Relaxed structures: P4/nmm Ta2Se(001) on Pnnm CrB4(101)

5 cells of Ta2Se(001) on 2 of CrB4(101), with [2-10] along [1-1-1]; the film is strained by +3.3% and +2.4% in the plane and −1.4% along its normal. The learned potential PET-MAD placed the film on the substrate, for up to three pairs of terminations. DFT then relaxed up to 6 Å on each side of the interface, with the rest of the substrate held and the rest of the film rigid, and the same atoms of each slab alone.

The interface (80 B, 20 Cr, 20 Se and 40 Ta atoms), relaxed in r2SCAN+rVV10:
160
Lattice="5.4516 5.4993 0 -5.4516 5.4993 0 0 0 43.2" pbc="T T F"
B -0.941 2.125 6.728
B -1.78 4.875 6.731
B 3.671 4.875 6.731
B -0.941 7.624 6.728
B 0.681 2.382 6.896
B -3.4 5.134 6.897
B 2.052 5.134 6.897
B 0.681 7.881 6.896
Cr 0 0.33 7.208
Cr -2.72 3.079 7.206
Cr 2.731 3.079 7.206
Cr 0 5.829 7.208
B -0.724 3.733 7.41
B -1.999 6.481 7.411
B 3.453 6.481 7.411
B -0.724 9.232 7.41
B 0.976 3.998 7.577
B -3.697 6.746 7.576
B 1.755 6.746 7.576
B 0.975 9.497 7.577
B -1.737 3.457 8.977
B -0.987 6.208 8.978
B 4.465 6.208 8.978
B -1.737 8.957 8.977
B 0.707 1 9.147
B -3.43 3.751 9.149
B 2.022 3.751 9.149
B 0.707 6.499 9.147
Cr -0.001 4.406 9.562
Cr -2.724 7.156 9.562
Cr 2.728 7.156 9.562
Cr -0.001 9.905 9.562
B -0.712 2.298 9.943
B -2.014 5.049 9.942
B 3.438 5.049 9.942
B -0.712 7.797 9.943
B 0.983 2.567 10.092
B -3.708 5.315 10.092
B 1.743 5.315 10.092
B 0.983 8.066 10.092
B -1.744 2.036 11.413
B -0.982 4.786 11.413
B 4.47 4.786 11.413
B -1.744 7.535 11.413
B 2.009 2.287 11.564
B -4.734 5.036 11.564
B 0.717 5.036 11.564
B 2.009 7.786 11.564
Cr 0 2.944 11.961
Cr -2.726 5.694 11.961
Cr 2.726 5.694 11.961
Cr 0 8.443 11.961
B -0.717 0.851 12.359
B -2.009 3.601 12.359
B 3.443 3.601 12.359
B -0.717 6.351 12.359
B 0.982 1.102 12.51
B -3.708 3.852 12.51
B 1.744 3.852 12.51
B 0.982 6.601 12.51
B -0.981 3.317 13.848
B -1.746 6.066 13.849
B 3.708 6.062 13.851
B -0.982 8.815 13.852
B 0.718 3.564 13.992
B -3.444 6.315 13.995
B 2.009 6.314 13.992
B 0.716 9.065 13.995
Cr 0.001 1.469 14.376
Cr -2.73 4.22 14.373
Cr 2.724 4.219 14.378
Cr 0.002 6.969 14.375
B -2.011 2.129 14.771
B -0.716 4.881 14.775
B 4.737 4.881 14.786
B -2.012 7.632 14.777
B 1.737 2.399 14.947
B -4.464 5.148 14.946
B 0.989 5.148 14.944
B 1.737 7.897 14.94
B -1.759 4.596 16.348
B -0.976 1.845 16.351
B 3.699 4.586 16.366
B -0.975 7.34 16.35
B 0.707 2.106 16.515
B -3.443 4.848 16.51
B 2.014 4.849 16.518
B 0.705 7.601 16.51
Cr -0.002 5.497 16.741
Cr -2.727 8.243 16.745
Cr 2.72 8.253 16.737
Cr -0.001 0.007 16.768
B -0.66 3.455 17.03
B 3.374 6.203 17.033
B -2.066 6.199 17.061
B -0.649 8.942 17.061
B -3.672 6.466 17.25
B 0.947 3.717 17.265
B 1.766 6.465 17.261
B 0.959 9.208 17.283
Se -0.316 0.406 19.863
Se 0.818 3.7 19.943
Se -2.465 4.78 19.917
Se -1.402 8.106 19.904
Se 1.875 6.991 19.952
Ta -1.373 2.595 21.12
Ta 2.979 4.796 21.116
Ta -0.302 5.902 21.109
Ta -3.573 6.978 21.117
Ta 0.785 9.195 21.097
Ta -0.297 0.398 22.715
Ta 0.791 3.695 22.738
Ta -2.481 4.798 22.724
Ta 1.88 7 22.739
Ta -1.391 8.101 22.722
Ta -1.391 2.599 24.216
Ta 2.97 4.799 24.216
Ta -0.301 5.899 24.216
Ta -3.572 6.999 24.216
Ta 0.789 9.199 24.216
Ta -0.301 0.4 25.815
Ta 0.79 3.699 25.815
Ta -2.481 4.799 25.815
Ta 1.88 6.999 25.815
Ta -1.391 8.099 25.815
Se -1.39 2.598 26.993
Se 2.971 4.798 26.993
Se -0.299 5.898 26.993
Se -3.571 6.997 26.993
Se 0.791 9.197 26.993
Se -0.301 0.399 29.78
Se 0.789 3.698 29.78
Se -2.482 4.798 29.78
Se 1.88 6.998 29.78
Se -1.391 8.098 29.78
Ta -1.391 2.6 30.959
Ta 2.971 4.8 30.959
Ta -0.3 5.9 30.959
Ta -3.571 7 30.959
Ta 0.79 9.199 30.959
Ta -0.301 0.401 32.557
Ta 0.79 3.7 32.557
Ta -2.481 4.8 32.557
Ta 1.88 7 32.557
Ta -1.391 8.1 32.557
Ta -1.391 2.6 34.048
Ta 2.971 4.8 34.048
Ta -0.3 5.899 34.048
Ta -3.571 6.999 34.048
Ta 0.79 9.199 34.048
Ta -0.305 0.396 35.627
Ta 0.786 3.695 35.627
Ta -2.485 4.795 35.627
Ta 1.876 6.995 35.627
Ta -1.395 8.095 35.627
Se -1.393 2.599 36.79
Se 2.969 4.799 36.79
Se -0.303 5.899 36.79
Se -3.573 6.999 36.79
Se 0.788 9.199 36.79

The strained slab of P4/nmm Ta2Se(001) alone (20 Se and 40 Ta atoms), relaxed in r2SCAN+rVV10:
60
Lattice="5.4516 5.4993 0 -5.4516 5.4993 0 0 0 30.24" pbc="T T F"
Se -0.343 0.455 6.692
Se 0.747 3.754 6.692
Se -2.524 4.854 6.692
Se 1.837 7.054 6.692
Se -1.434 8.153 6.692
Ta -1.434 2.654 7.876
Ta 2.927 4.854 7.876
Ta -0.344 5.954 7.876
Ta -3.615 7.054 7.876
Ta 0.747 9.254 7.876
Ta -0.343 0.454 9.469
Ta 0.747 3.754 9.469
Ta -2.524 4.854 9.469
Ta 1.837 7.054 9.469
Ta -1.433 8.153 9.469
Ta -1.433 2.654 10.95
Ta 2.928 4.854 10.95
Ta -0.343 5.954 10.95
Ta -3.614 7.053 10.95
Ta 0.747 9.253 10.95
Ta -0.343 0.454 12.549
Ta 0.747 3.754 12.549
Ta -2.524 4.853 12.549
Ta 1.838 7.053 12.549
Ta -1.433 8.153 12.549
Se -1.432 2.652 13.727
Se 2.929 4.852 13.727
Se -0.342 5.952 13.727
Se -3.613 7.052 13.727
Se 0.748 9.252 13.727
Se -0.343 0.453 16.515
Se 0.747 3.753 16.515
Se -2.524 4.853 16.515
Se 1.837 7.052 16.515
Se -1.434 8.152 16.515
Ta -1.433 2.655 17.693
Ta 2.928 4.854 17.693
Ta -0.343 5.954 17.693
Ta -3.614 7.054 17.693
Ta 0.748 9.254 17.693
Ta -0.343 0.455 19.291
Ta 0.747 3.755 19.291
Ta -2.523 4.854 19.291
Ta 1.838 7.054 19.291
Ta -1.433 8.154 19.291
Ta -1.433 2.654 20.782
Ta 2.928 4.854 20.782
Ta -0.342 5.954 20.782
Ta -3.614 7.054 20.782
Ta 0.748 9.253 20.782
Ta -0.347 0.45 22.361
Ta 0.743 3.749 22.361
Ta -2.528 4.849 22.361
Ta 1.834 7.049 22.361
Ta -1.437 8.149 22.361
Se -1.435 2.654 23.524
Se 2.926 4.854 23.524
Se -0.345 5.954 23.524
Se -3.616 7.053 23.524
Se 0.746 9.253 23.524
